Relaxed structures from a DFT study of these cases:
- the reaction pyridine → C5H4N* + H* (by C-H scission) on Cu2O(100) with 5.6 bridging OH per nm² (a model of copper's native oxide)
- pyridine adsorbed on Cu2O(100) with 5.6 bridging OH per nm² (a model of copper's native oxide)

They can include metastable forms and reference structures, such as a clean host or a free molecule. Learned potentials proposed many of the starting structures, and made any amorphous part.

A slab (C5Cu64H21NO40), relaxed in r2SCAN+rVV10 with the first 56 atoms held:
131
Lattice="11.9648 0 0 0 11.9648 0 0 0 30" pbc="T T F"
H 2.984 0.804 6.008
H 8.967 0.816 6.012
H 5.975 3.802 6.002
H 11.955 3.81 6.005
H 2.991 6.791 6.003
H 8.97 6.787 6
H -0.001 9.783 6.015
H 5.982 9.79 6.003
O 5.976 2.989 6.521
O 11.957 2.994 6.521
O 2.989 5.976 6.522
O 8.971 5.975 6.521
O 5.98 8.975 6.521
O 11.962 8.967 6.53
O 2.984 11.954 6.526
O 8.966 11.963 6.525
Cu 1.565 0.014 7.71
Cu 4.402 0.014 7.711
Cu 7.549 0.019 7.712
Cu 10.384 0.017 7.71
Cu 1.411 3.013 7.706
Cu 4.558 3.011 7.706
Cu 7.394 3.013 7.707
Cu 10.54 3.014 7.707
Cu 1.57 6.001 7.706
Cu 4.406 5.999 7.708
Cu 7.552 5.999 7.706
Cu 10.388 6.001 7.708
Cu 1.416 8.988 7.714
Cu 4.563 8.997 7.706
Cu 7.397 8.995 7.708
Cu 10.542 8.988 7.713
O 5.975 0.001 8.656
O 2.984 2.988 8.651
O 8.967 2.99 8.653
O 5.98 5.982 8.652
O 11.962 5.983 8.652
O 2.992 8.972 8.655
O 8.968 8.971 8.656
O 11.957 11.963 8.655
Cu 2.983 1.487 9.714
Cu 5.978 1.505 9.71
Cu 8.969 1.488 9.714
Cu 11.958 1.503 9.708
Cu 2.985 4.491 9.708
Cu 5.98 4.481 9.716
Cu 8.97 4.493 9.71
Cu 11.96 4.482 9.714
Cu 2.989 7.469 9.715
Cu 5.978 7.486 9.708
Cu 8.969 7.469 9.718
Cu 11.961 7.485 9.71
Cu 2.986 10.476 9.71
Cu 5.977 10.464 9.718
Cu 8.969 10.476 9.71
Cu 11.958 10.46 9.715
O 6.011 2.991 10.789
O 11.938 2.99 10.786
O 2.99 5.976 10.788
O 8.964 5.977 10.795
O 0.009 8.97 10.792
O 5.966 8.971 10.791
O 2.984 11.961 10.79
O 8.982 11.963 10.792
Cu 1.479 2.969 11.836
Cu 4.511 2.968 11.844
Cu 7.495 2.988 11.874
Cu 10.466 2.991 11.885
Cu 1.5 5.982 11.864
Cu 4.481 5.983 11.865
Cu 7.477 5.984 11.879
Cu 10.461 5.979 11.864
Cu 1.497 8.973 11.875
Cu 4.487 8.971 11.884
Cu 7.467 8.969 11.851
Cu 10.474 8.969 11.855
Cu 1.503 11.956 11.879
Cu 4.483 11.95 11.856
Cu 7.492 11.955 11.868
Cu 10.474 11.963 11.87
O 0.005 0.009 12.941
O 2.994 2.934 12.874
O 0 5.98 12.925
O 5.974 5.993 12.94
O 8.969 8.969 12.91
O 5.984 11.949 12.919
O 8.977 2.99 12.962
O 2.99 8.977 12.95
Cu 3.017 4.495 13.828
Cu 3 7.368 13.841
Cu 3.04 1.394 13.865
Cu 9.01 1.406 13.89
Cu 0.038 1.583 13.886
Cu 6.023 1.562 13.858
Cu 0.041 4.414 13.88
Cu 6.016 4.409 13.869
Cu 9.001 4.575 13.89
Cu 9.004 7.4 13.867
Cu 6.043 7.565 13.89
Cu 11.938 7.554 13.875
Cu 6.045 10.381 13.873
Cu 11.953 10.402 13.891
Cu 9.009 10.539 13.863
Cu 3.039 10.571 13.865
O 6.034 2.981 15.045
O 2.977 5.916 14.992
O 11.875 8.975 15.034
O 3.073 0.005 15.083
O 0.049 3.001 15.074
O 8.996 5.996 15.076
O 6.119 8.981 15.088
O 9.001 11.945 15.068
H 3.925 0.027 15.538
H 6.875 2.976 15.519
H 3.768 5.926 15.547
H 7.002 8.99 15.482
H 0.885 3 15.557
H 9.835 6.002 15.554
H 0.693 8.937 15.644
H 9.829 11.933 15.565
H 3.63 9.413 16.152
N 1.94 8.417 16.797
C 3.262 8.606 16.78
H 5.211 8.012 17.436
H 0.382 7.283 17.508
C 1.459 7.42 17.541
C 4.148 7.821 17.507
C 2.262 6.588 18.307
C 3.635 6.795 18.29
H 1.819 5.791 18.89
H 4.294 6.164 18.873

A slab (C5Cu64H21NO40), relaxed in r2SCAN+rVV10 with the first 56 atoms held:
131
Lattice="11.9648 0 0 0 11.9648 0 0 0 30" pbc="T T F"
H 2.984 0.804 6.008
H 8.967 0.816 6.012
H 5.975 3.802 6.002
H 11.955 3.81 6.005
H 2.991 6.791 6.003
H 8.97 6.787 6
H -0.001 9.783 6.015
H 5.982 9.79 6.003
O 5.976 2.989 6.521
O 11.957 2.994 6.521
O 2.989 5.976 6.522
O 8.971 5.975 6.521
O 5.98 8.975 6.521
O 11.962 8.967 6.53
O 2.984 11.954 6.526
O 8.966 11.963 6.525
Cu 1.565 0.014 7.71
Cu 4.402 0.014 7.711
Cu 7.549 0.019 7.712
Cu 10.384 0.017 7.71
Cu 1.411 3.013 7.706
Cu 4.558 3.011 7.706
Cu 7.394 3.013 7.707
Cu 10.54 3.014 7.707
Cu 1.57 6.001 7.706
Cu 4.406 5.999 7.708
Cu 7.552 5.999 7.706
Cu 10.388 6.001 7.708
Cu 1.416 8.988 7.714
Cu 4.563 8.997 7.706
Cu 7.397 8.995 7.708
Cu 10.542 8.988 7.713
O 5.975 0.001 8.656
O 2.984 2.988 8.651
O 8.967 2.99 8.653
O 5.98 5.982 8.652
O 11.962 5.983 8.652
O 2.992 8.972 8.655
O 8.968 8.971 8.656
O 11.957 11.963 8.655
Cu 2.983 1.487 9.714
Cu 5.978 1.505 9.71
Cu 8.969 1.488 9.714
Cu 11.958 1.503 9.708
Cu 2.985 4.491 9.708
Cu 5.98 4.481 9.716
Cu 8.97 4.493 9.71
Cu 11.96 4.482 9.714
Cu 2.989 7.469 9.715
Cu 5.978 7.486 9.708
Cu 8.969 7.469 9.718
Cu 11.961 7.485 9.71
Cu 2.986 10.476 9.71
Cu 5.977 10.464 9.718
Cu 8.969 10.476 9.71
Cu 11.958 10.46 9.715
O 0.006 2.989 10.79
O 5.98 2.991 10.791
O 2.995 5.977 10.789
O 8.958 5.978 10.793
O 5.984 8.971 10.789
O 11.953 8.971 10.795
O 2.963 11.962 10.789
O 8.996 11.961 10.788
Cu 4.469 0.013 11.839
Cu 7.498 0.013 11.846
Cu 1.498 2.986 11.867
Cu 4.496 2.992 11.877
Cu 7.477 2.992 11.858
Cu 10.483 2.988 11.868
Cu 1.497 5.976 11.853
Cu 4.484 5.969 11.872
Cu 7.476 5.972 11.882
Cu 10.458 5.975 11.855
Cu 1.487 8.967 11.863
Cu 4.492 8.964 11.862
Cu 7.474 8.96 11.867
Cu 10.468 8.96 11.881
Cu 1.489 11.957 11.884
Cu 10.479 11.957 11.875
O 5.983 0.045 12.88
O 2.996 2.979 12.936
O 8.978 2.988 12.924
O 5.978 5.964 12.945
O 11.96 5.976 12.913
O 2.992 8.967 12.922
O 8.966 8.951 12.944
O -0.001 11.957 12.959
Cu 5.989 7.57 13.84
Cu 6.007 10.445 13.828
Cu 3.022 1.405 13.88
Cu 9.009 1.413 13.868
Cu 0.03 1.574 13.891
Cu 6.025 1.588 13.867
Cu 0.032 4.405 13.866
Cu 6.03 4.374 13.866
Cu 2.968 4.548 13.89
Cu 9.032 4.558 13.876
Cu 2.958 7.394 13.873
Cu 9.028 7.378 13.891
Cu 0.029 7.547 13.868
Cu 0.023 10.374 13.889
Cu 3.027 10.537 13.873
Cu 8.998 10.534 13.874
O 2.877 5.975 15.033
O 5.965 9.022 14.99
O 0.019 2.998 15.069
O 6.059 2.977 15.086
O 9.097 5.96 15.088
O 0.024 8.953 15.074
O 3.028 11.95 15.067
O 9.001 11.959 15.055
H 6.91 2.952 15.541
H 9.976 5.952 15.49
H 6.753 9.01 15.548
H 0.844 3.009 15.571
H 0.865 8.948 15.55
H 3.861 11.952 15.555
H 9.83 11.957 15.55
H 3.649 6.013 15.657
H 6.554 5.495 16.187
C 6.203 6.319 16.803
N 4.885 6.529 16.82
H 8.163 6.889 17.443
C 7.104 7.102 17.513
H 3.347 7.694 17.527
C 4.422 7.543 17.554
C 6.612 8.149 18.28
C 5.242 8.375 18.302
H 7.286 8.783 18.844
H 4.815 9.186 18.878

A slab (C5Cu64H21NO40), relaxed in r2SCAN+rVV10 with the first 56 atoms held:
131
Lattice="11.9648 0 0 0 11.9648 0 0 0 30" pbc="T T F"
H 2.984 0.804 6.008
H 8.967 0.816 6.012
H 5.975 3.802 6.002
H 11.955 3.81 6.005
H 2.991 6.791 6.003
H 8.97 6.787 6
H -0.001 9.783 6.015
H 5.982 9.79 6.003
O 5.976 2.989 6.521
O 11.957 2.994 6.521
O 2.989 5.976 6.522
O 8.971 5.975 6.521
O 5.98 8.975 6.521
O 11.962 8.967 6.53
O 2.984 11.954 6.526
O 8.966 11.963 6.525
Cu 1.565 0.014 7.71
Cu 4.402 0.014 7.711
Cu 7.549 0.019 7.712
Cu 10.384 0.017 7.71
Cu 1.411 3.013 7.706
Cu 4.558 3.011 7.706
Cu 7.394 3.013 7.707
Cu 10.54 3.014 7.707
Cu 1.57 6.001 7.706
Cu 4.406 5.999 7.708
Cu 7.552 5.999 7.706
Cu 10.388 6.001 7.708
Cu 1.416 8.988 7.714
Cu 4.563 8.997 7.706
Cu 7.397 8.995 7.708
Cu 10.542 8.988 7.713
O 5.975 0.001 8.656
O 2.984 2.988 8.651
O 8.967 2.99 8.653
O 5.98 5.982 8.652
O 11.962 5.983 8.652
O 2.992 8.972 8.655
O 8.968 8.971 8.656
O 11.957 11.963 8.655
Cu 2.983 1.487 9.714
Cu 5.978 1.505 9.71
Cu 8.969 1.488 9.714
Cu 11.958 1.503 9.708
Cu 2.985 4.491 9.708
Cu 5.98 4.481 9.716
Cu 8.97 4.493 9.71
Cu 11.96 4.482 9.714
Cu 2.989 7.469 9.715
Cu 5.978 7.486 9.708
Cu 8.969 7.469 9.718
Cu 11.961 7.485 9.71
Cu 2.986 10.476 9.71
Cu 5.977 10.464 9.718
Cu 8.969 10.476 9.71
Cu 11.958 10.46 9.715
O 6.001 2.991 10.788
O 11.957 2.988 10.788
O 2.972 5.977 10.789
O 8.905 5.977 10.792
O 0.047 8.971 10.793
O 5.977 8.971 10.791
O 2.993 11.961 10.79
O 8.982 11.963 10.792
Cu 1.494 2.969 11.85
Cu 1.449 5.971 11.821
Cu 10.413 5.973 11.838
Cu 7.49 8.971 11.837
Cu 10.508 8.967 11.847
Cu 4.513 2.985 11.859
Cu 7.485 2.988 11.87
Cu 10.471 2.985 11.872
Cu 4.439 5.992 11.894
Cu 7.421 5.983 11.885
Cu 1.532 8.981 11.885
Cu 4.514 8.962 11.903
Cu 1.516 11.954 11.882
Cu 4.487 11.952 11.858
Cu 7.49 11.96 11.868
Cu 10.481 11.958 11.861
O 3.007 2.954 12.902
O 8.976 2.981 12.943
O 11.917 5.968 12.887
O 8.998 8.974 12.893
O 0.013 11.953 12.935
O 5.984 11.953 12.924
O 5.927 6.007 12.967
O 3.023 8.974 12.973
Cu 11.93 4.396 13.848
Cu 9.013 7.398 13.845
Cu 11.92 7.542 13.848
Cu 9.036 10.545 13.849
Cu 3.041 1.401 13.871
Cu 9.012 1.403 13.88
Cu 0 1.564 13.876
Cu 6.034 1.563 13.866
Cu 6.007 4.421 13.887
Cu 2.813 4.497 13.866
Cu 8.994 4.565 13.876
Cu 2.762 7.387 13.859
Cu 6.149 7.579 13.888
Cu 6.141 10.392 13.877
Cu 11.947 10.38 13.881
Cu 3.059 10.548 13.911
O 2.433 5.93 14.929
O 6.023 2.983 15.046
O 11.858 8.954 15.05
O 3.094 0.013 15.09
O 11.911 2.985 15.055
O 8.988 5.993 15.052
O 6.31 8.994 15.078
O 9.023 11.945 15.062
H 7.214 9.002 15.42
H 3.963 0.043 15.512
H 0.766 3.009 15.565
H 6.841 2.991 15.559
H 9.812 5.991 15.555
H 0.679 8.934 15.614
H 9.855 11.95 15.553
H 2.837 6.024 15.816
H 4.96 7.62 16.732
H 4.692 10.057 16.957
C 4.013 8.032 17.064
C 3.857 9.407 17.188
N 3.031 7.159 17.303
C 2.624 9.903 17.586
C 1.848 7.645 17.687
H 2.458 10.97 17.671
C 1.598 9.002 17.85
H 1.064 6.914 17.857
H 0.617 9.339 18.162

A slab (C5Cu64H21NO40), relaxed in r2SCAN+rVV10 with the first 56 atoms held:
131
Lattice="11.9648 0 0 0 11.9648 0 0 0 30" pbc="T T F"
H 2.984 0.804 6.008
H 8.967 0.816 6.012
H 5.975 3.802 6.002
H 11.955 3.81 6.005
H 2.991 6.791 6.003
H 8.97 6.787 6
H -0.001 9.783 6.015
H 5.982 9.79 6.003
O 5.976 2.989 6.521
O 11.957 2.994 6.521
O 2.989 5.976 6.522
O 8.971 5.975 6.521
O 5.98 8.975 6.521
O 11.962 8.967 6.53
O 2.984 11.954 6.526
O 8.966 11.963 6.525
Cu 1.565 0.014 7.71
Cu 4.402 0.014 7.711
Cu 7.549 0.019 7.712
Cu 10.384 0.017 7.71
Cu 1.411 3.013 7.706
Cu 4.558 3.011 7.706
Cu 7.394 3.013 7.707
Cu 10.54 3.014 7.707
Cu 1.57 6.001 7.706
Cu 4.406 5.999 7.708
Cu 7.552 5.999 7.706
Cu 10.388 6.001 7.708
Cu 1.416 8.988 7.714
Cu 4.563 8.997 7.706
Cu 7.397 8.995 7.708
Cu 10.542 8.988 7.713
O 5.975 0.001 8.656
O 2.984 2.988 8.651
O 8.967 2.99 8.653
O 5.98 5.982 8.652
O 11.962 5.983 8.652
O 2.992 8.972 8.655
O 8.968 8.971 8.656
O 11.957 11.963 8.655
Cu 2.983 1.487 9.714
Cu 5.978 1.505 9.71
Cu 8.969 1.488 9.714
Cu 11.958 1.503 9.708
Cu 2.985 4.491 9.708
Cu 5.98 4.481 9.716
Cu 8.97 4.493 9.71
Cu 11.96 4.482 9.714
Cu 2.989 7.469 9.715
Cu 5.978 7.486 9.708
Cu 8.969 7.469 9.718
Cu 11.961 7.485 9.71
Cu 2.986 10.476 9.71
Cu 5.977 10.464 9.718
Cu 8.969 10.476 9.71
Cu 11.958 10.46 9.715
O 5.997 2.99 10.789
O 11.962 2.989 10.789
O 2.982 5.978 10.788
O 8.941 5.977 10.794
O 0.011 8.969 10.792
O 5.988 8.971 10.789
O 2.983 11.963 10.79
O 8.97 11.963 10.793
Cu 1.5 3 11.849
Cu 4.51 3.01 11.862
Cu 7.485 2.983 11.868
Cu 10.478 2.978 11.873
Cu 1.484 5.976 11.855
Cu 4.46 5.989 11.88
Cu 7.453 5.977 11.878
Cu 10.439 5.966 11.859
Cu 1.511 8.978 11.858
Cu 4.509 8.972 11.877
Cu 7.485 8.966 11.856
Cu 10.481 8.965 11.858
Cu 1.497 11.954 11.873
Cu 4.476 11.954 11.863
Cu 7.481 11.954 11.873
Cu 10.465 11.954 11.864
O 3.004 3.041 12.91
O 8.981 2.976 12.939
O 11.943 5.947 12.916
O 5.954 5.986 12.947
O 3.008 8.985 12.93
O 8.983 8.966 12.922
O 5.975 11.943 12.929
O 11.962 11.946 12.934
Cu 2.927 7.387 13.835
Cu 2.994 10.578 13.848
Cu 9.011 1.4 13.88
Cu 3.016 1.471 13.853
Cu 0.031 1.56 13.871
Cu 6.019 1.552 13.871
Cu 0.035 4.383 13.878
Cu 6.011 4.407 13.879
Cu 2.943 4.593 13.887
Cu 8.995 4.553 13.879
Cu 9.005 7.388 13.863
Cu 11.956 7.517 13.871
Cu 6.074 7.558 13.885
Cu 6.079 10.38 13.886
Cu 11.961 10.366 13.877
Cu 9.021 10.541 13.87
O 2.96 0.049 15.019
O 6.025 2.976 15.047
O 11.918 8.936 15.029
O 0.051 2.969 15.074
O 2.933 6.008 15.075
O 8.988 5.975 15.06
O 6.179 8.968 15.083
O 9.024 11.95 15.073
H 0.899 2.947 15.536
H 6.853 2.984 15.542
H 7.069 8.958 15.463
H 9.867 11.951 15.543
H 3.748 0.033 15.576
H 2.098 6.033 15.559
H 9.813 5.98 15.562
H 0.759 8.948 15.61
H 3.747 8.423 16.115
C 3.356 9.21 16.755
N 2.029 9.363 16.778
H 5.286 9.838 17.426
C 4.22 10.002 17.501
H 0.44 10.43 17.527
C 1.521 10.325 17.553
C 3.681 10.993 18.31
C 2.302 11.158 18.339
H 4.324 11.63 18.906
H 1.839 11.924 18.948

A slab (C5Cu64H21NO40), relaxed in r2SCAN+rVV10 with the first 56 atoms held:
131
Lattice="11.9648 0 0 0 11.9648 0 0 0 30" pbc="T T F"
H 2.984 0.804 6.008
H 8.967 0.816 6.012
H 5.975 3.802 6.002
H 11.955 3.81 6.005
H 2.991 6.791 6.003
H 8.97 6.787 6
H -0.001 9.783 6.015
H 5.982 9.79 6.003
O 5.976 2.989 6.521
O 11.957 2.994 6.521
O 2.989 5.976 6.522
O 8.971 5.975 6.521
O 5.98 8.975 6.521
O 11.962 8.967 6.53
O 2.984 11.954 6.526
O 8.966 11.963 6.525
Cu 1.565 0.014 7.71
Cu 4.402 0.014 7.711
Cu 7.549 0.019 7.712
Cu 10.384 0.017 7.71
Cu 1.411 3.013 7.706
Cu 4.558 3.011 7.706
Cu 7.394 3.013 7.707
Cu 10.54 3.014 7.707
Cu 1.57 6.001 7.706
Cu 4.406 5.999 7.708
Cu 7.552 5.999 7.706
Cu 10.388 6.001 7.708
Cu 1.416 8.988 7.714
Cu 4.563 8.997 7.706
Cu 7.397 8.995 7.708
Cu 10.542 8.988 7.713
O 5.975 0.001 8.656
O 2.984 2.988 8.651
O 8.967 2.99 8.653
O 5.98 5.982 8.652
O 11.962 5.983 8.652
O 2.992 8.972 8.655
O 8.968 8.971 8.656
O 11.957 11.963 8.655
Cu 2.983 1.487 9.714
Cu 5.978 1.505 9.71
Cu 8.969 1.488 9.714
Cu 11.958 1.503 9.708
Cu 2.985 4.491 9.708
Cu 5.98 4.481 9.716
Cu 8.97 4.493 9.71
Cu 11.96 4.482 9.714
Cu 2.989 7.469 9.715
Cu 5.978 7.486 9.708
Cu 8.969 7.469 9.718
Cu 11.961 7.485 9.71
Cu 2.986 10.476 9.71
Cu 5.977 10.464 9.718
Cu 8.969 10.476 9.71
Cu 11.958 10.46 9.715
O 0.029 2.989 10.79
O 5.982 2.99 10.791
O 2.986 5.977 10.788
O 8.944 5.978 10.792
O 5.988 8.971 10.789
O 11.954 8.971 10.795
O 2.972 11.962 10.789
O 8.987 11.962 10.79
Cu 4.473 0.007 11.845
Cu 7.487 2.986 11.848
Cu 1.483 5.977 11.847
Cu 10.447 5.974 11.848
Cu 7.491 0.002 11.854
Cu 1.518 2.992 11.875
Cu 4.508 3 11.888
Cu 10.5 2.985 11.86
Cu 4.468 5.968 11.878
Cu 7.464 5.97 11.883
Cu 1.489 8.97 11.862
Cu 4.498 8.959 11.862
Cu 7.477 8.958 11.868
Cu 10.468 8.959 11.88
Cu 1.495 11.959 11.88
Cu 10.477 11.957 11.867
O 5.979 0.021 12.896
O 8.991 2.981 12.91
O 5.963 5.956 12.946
O 11.946 5.974 12.908
O 8.967 8.947 12.946
O 2.997 8.97 12.918
O 0.002 11.957 12.948
O 3.013 3.001 12.954
Cu 6.013 10.418 13.843
Cu 3.03 1.419 13.883
Cu 9.023 1.407 13.857
Cu 0.025 1.571 13.885
Cu 6.068 1.574 13.867
Cu 0.018 4.401 13.86
Cu 6.098 4.367 13.858
Cu 2.904 4.569 13.906
Cu 9.042 4.551 13.865
Cu 2.88 7.402 13.869
Cu 9.029 7.372 13.893
Cu 0.006 7.549 13.858
Cu 6.005 7.546 13.86
Cu 0.008 10.376 13.882
Cu 3.029 10.539 13.868
Cu 9.005 10.531 13.874
O 2.718 5.996 15.036
O 5.978 8.995 15.008
O 0.002 2.993 15.065
O 6.174 2.969 15.077
O 9.108 5.95 15.082
O 11.95 8.956 15.067
O 3.033 11.956 15.059
O 9.016 11.959 15.052
H 7.055 2.936 15.474
H 9.989 5.946 15.481
H 3.867 11.955 15.547
H 9.848 11.958 15.542
H 0.824 3.008 15.572
H 0.815 8.944 15.56
H 6.765 8.988 15.568
H 3.434 6.068 15.725
H 6.058 5.166 16.338
C 5.903 6.097 16.876
N 4.653 6.569 16.882
H 7.953 6.325 17.445
C 6.957 6.74 17.511
C 4.415 7.711 17.528
H 3.393 8.075 17.491
C 6.696 7.92 18.196
C 5.398 8.415 18.208
H 7.492 8.448 18.707
H 5.152 9.336 18.72

A slab (C5Cu64H21NO40), relaxed in r2SCAN+rVV10 with the first 56 atoms held:
131
Lattice="11.9648 0 0 0 11.9648 0 0 0 30" pbc="T T F"
H 2.984 0.804 6.008
H 8.967 0.816 6.012
H 5.975 3.802 6.002
H 11.955 3.81 6.005
H 2.991 6.791 6.003
H 8.97 6.787 6
H -0.001 9.783 6.015
H 5.982 9.79 6.003
O 5.976 2.989 6.521
O 11.957 2.994 6.521
O 2.989 5.976 6.522
O 8.971 5.975 6.521
O 5.98 8.975 6.521
O 11.962 8.967 6.53
O 2.984 11.954 6.526
O 8.966 11.963 6.525
Cu 1.565 0.014 7.71
Cu 4.402 0.014 7.711
Cu 7.549 0.019 7.712
Cu 10.384 0.017 7.71
Cu 1.411 3.013 7.706
Cu 4.558 3.011 7.706
Cu 7.394 3.013 7.707
Cu 10.54 3.014 7.707
Cu 1.57 6.001 7.706
Cu 4.406 5.999 7.708
Cu 7.552 5.999 7.706
Cu 10.388 6.001 7.708
Cu 1.416 8.988 7.714
Cu 4.563 8.997 7.706
Cu 7.397 8.995 7.708
Cu 10.542 8.988 7.713
O 5.975 0.001 8.656
O 2.984 2.988 8.651
O 8.967 2.99 8.653
O 5.98 5.982 8.652
O 11.962 5.983 8.652
O 2.992 8.972 8.655
O 8.968 8.971 8.656
O 11.957 11.963 8.655
Cu 2.983 1.487 9.714
Cu 5.978 1.505 9.71
Cu 8.969 1.488 9.714
Cu 11.958 1.503 9.708
Cu 2.985 4.491 9.708
Cu 5.98 4.481 9.716
Cu 8.97 4.493 9.71
Cu 11.96 4.482 9.714
Cu 2.989 7.469 9.715
Cu 5.978 7.486 9.708
Cu 8.969 7.469 9.718
Cu 11.961 7.485 9.71
Cu 2.986 10.476 9.71
Cu 5.977 10.464 9.718
Cu 8.969 10.476 9.71
Cu 11.958 10.46 9.715
O 0.01 2.99 10.787
O 5.973 2.99 10.792
O 3.013 5.977 10.788
O 8.971 5.977 10.793
O 5.983 8.97 10.79
O 11.96 8.971 10.792
O 2.956 11.962 10.791
O 8.965 11.962 10.791
Cu 10.477 5.993 11.849
Cu 1.504 2.991 11.86
Cu 4.488 2.984 11.878
Cu 7.473 2.991 11.856
Cu 10.479 2.988 11.855
Cu 1.523 5.997 11.861
Cu 4.5 5.966 11.872
Cu 7.494 5.966 11.887
Cu 7.476 8.949 11.861
Cu 1.492 8.978 11.86
Cu 4.495 8.972 11.866
Cu 10.475 8.964 11.873
Cu 1.475 11.963 11.884
Cu 4.453 11.957 11.855
Cu 7.465 11.953 11.853
Cu 10.448 11.961 11.877
O 2.99 2.989 12.941
O 8.976 2.993 12.915
O 0.015 6.034 12.908
O 5.993 5.958 12.948
O 8.972 8.936 12.931
O 2.993 8.981 12.923
O 5.959 11.942 12.908
O 11.94 11.96 12.95
Cu 8.925 1.406 13.841
Cu 0.073 4.457 13.846
Cu 2.998 1.413 13.886
Cu 0.05 1.582 13.872
Cu 5.99 1.553 13.853
Cu 6.023 4.38 13.887
Cu 3.014 4.567 13.88
Cu 9.077 4.573 13.852
Cu 3.036 7.412 13.872
Cu 9.044 7.37 13.887
Cu 6.008 7.538 13.882
Cu 0.042 7.59 13.88
Cu 0.025 10.396 13.903
Cu 5.996 10.372 13.861
Cu 3.012 10.547 13.879
Cu 8.916 10.519 13.854
O 0.178 3.031 14.987
O 8.816 11.947 15.02
O 6.037 2.954 15.066
O 3.024 5.996 15.056
O 9.136 5.961 15.089
O 0.028 8.984 15.098
O 6.004 8.962 15.063
O 2.995 11.956 15.074
H 6.898 2.906 15.501
H 10.019 5.982 15.484
H 6.84 8.971 15.546
H 11.399 3.052 15.637
H 3.845 5.989 15.562
H 0.864 8.983 15.582
H 9.586 11.947 15.602
H 3.822 11.961 15.572
H 8.67 4.084 16.639
N 10.159 2.68 16.874
C 8.918 3.126 17.09
H 11.534 1.192 17.221
C 10.516 1.515 17.422
C 7.984 2.419 17.839
H 6.986 2.816 17.975
C 9.652 0.742 18.186
C 8.358 1.201 18.39
H 9.989 11.766 18.603
H 7.651 0.62 18.969

A slab (C5Cu64H21NO40), relaxed in r2SCAN+rVV10 with the first 56 atoms held:
131
Lattice="11.9648 0 0 0 11.9648 0 0 0 30" pbc="T T F"
H 2.984 0.804 6.008
H 8.967 0.816 6.012
H 5.975 3.802 6.002
H 11.955 3.81 6.005
H 2.991 6.791 6.003
H 8.97 6.787 6
H -0.001 9.783 6.015
H 5.982 9.79 6.003
O 5.976 2.989 6.521
O 11.957 2.994 6.521
O 2.989 5.976 6.522
O 8.971 5.975 6.521
O 5.98 8.975 6.521
O 11.962 8.967 6.53
O 2.984 11.954 6.526
O 8.966 11.963 6.525
Cu 1.565 0.014 7.71
Cu 4.402 0.014 7.711
Cu 7.549 0.019 7.712
Cu 10.384 0.017 7.71
Cu 1.411 3.013 7.706
Cu 4.558 3.011 7.706
Cu 7.394 3.013 7.707
Cu 10.54 3.014 7.707
Cu 1.57 6.001 7.706
Cu 4.406 5.999 7.708
Cu 7.552 5.999 7.706
Cu 10.388 6.001 7.708
Cu 1.416 8.988 7.714
Cu 4.563 8.997 7.706
Cu 7.397 8.995 7.708
Cu 10.542 8.988 7.713
O 5.975 0.001 8.656
O 2.984 2.988 8.651
O 8.967 2.99 8.653
O 5.98 5.982 8.652
O 11.962 5.983 8.652
O 2.992 8.972 8.655
O 8.968 8.971 8.656
O 11.957 11.963 8.655
Cu 2.983 1.487 9.714
Cu 5.978 1.505 9.71
Cu 8.969 1.488 9.714
Cu 11.958 1.503 9.708
Cu 2.985 4.491 9.708
Cu 5.98 4.481 9.716
Cu 8.97 4.493 9.71
Cu 11.96 4.482 9.714
Cu 2.989 7.469 9.715
Cu 5.978 7.486 9.708
Cu 8.969 7.469 9.718
Cu 11.961 7.485 9.71
Cu 2.986 10.476 9.71
Cu 5.977 10.464 9.717
Cu 8.969 10.476 9.71
Cu 11.958 10.46 9.715
O 2.955 -0.001 10.796
O 6.011 2.988 10.792
O 11.944 2.989 10.782
O 2.881 5.977 10.785
O 8.984 5.976 10.799
O -0.001 8.971 10.788
O 6.024 8.973 10.782
O 9.026 11.962 10.794
Cu 4.482 0.008 11.831
Cu 1.474 2.981 11.845
Cu 4.497 2.985 11.841
Cu 4.403 5.969 11.811
Cu 7.438 5.961 11.805
Cu 1.515 8.982 11.836
Cu 4.517 8.975 11.828
Cu 7.504 2.978 11.875
Cu 10.48 2.994 11.884
Cu 1.412 6.007 11.904
Cu 10.441 6.009 11.926
Cu 10.492 8.932 11.894
Cu 7.512 8.959 11.865
Cu 1.481 11.913 11.907
Cu 10.496 11.903 11.904
Cu 7.523 11.961 11.854
O 5.916 5.961 12.843
O 6.001 0.005 12.881
O 2.983 2.984 12.887
O 3.023 9.003 12.891
O 9 2.979 12.96
O 11.913 6.077 13.025
O 8.994 8.918 12.959
O 0.004 11.813 13.008
Cu 0.036 1.482 13.848
Cu 5.963 1.571 13.843
Cu 5.912 4.395 13.822
Cu 2.981 4.557 13.837
Cu 3.019 7.402 13.808
Cu 5.896 7.537 13.805
Cu 0.185 7.785 13.776
Cu 5.949 10.394 13.827
Cu 3.106 10.6 13.805
Cu 3.025 1.425 13.851
Cu 8.981 1.395 13.882
Cu 0.034 4.443 13.856
Cu 8.718 4.524 13.908
Cu 8.643 7.352 13.86
Cu 0.071 10.163 13.892
Cu 8.94 10.515 13.867
O 3.059 0.014 15.044
O 0.014 2.958 14.955
O 5.863 2.984 15.031
O 8.263 5.942 14.967
O 2.961 5.989 15.006
O 5.84 8.964 15
O 8.915 11.93 15.055
C 0.174 8.937 15.39
H 3.888 0.042 15.539
H 0.794 2.961 15.523
H 3.77 5.981 15.533
H 6.636 8.939 15.546
H 6.662 3.014 15.573
H 10.021 8.487 15.573
H 9.717 11.921 15.592
H 2.297 9.258 15.725
H 8.629 6.003 15.882
C 10.982 8.527 16.089
C 1.352 8.96 16.172
N 10.951 8.136 17.365
O 8.985 6.272 17.54
C 1.323 8.601 17.511
H 9.65 7.008 17.619
H 8.209 6.564 18.024
C 0.125 8.175 18.063
H 2.223 8.624 18.113
H 0.067 7.841 19.094
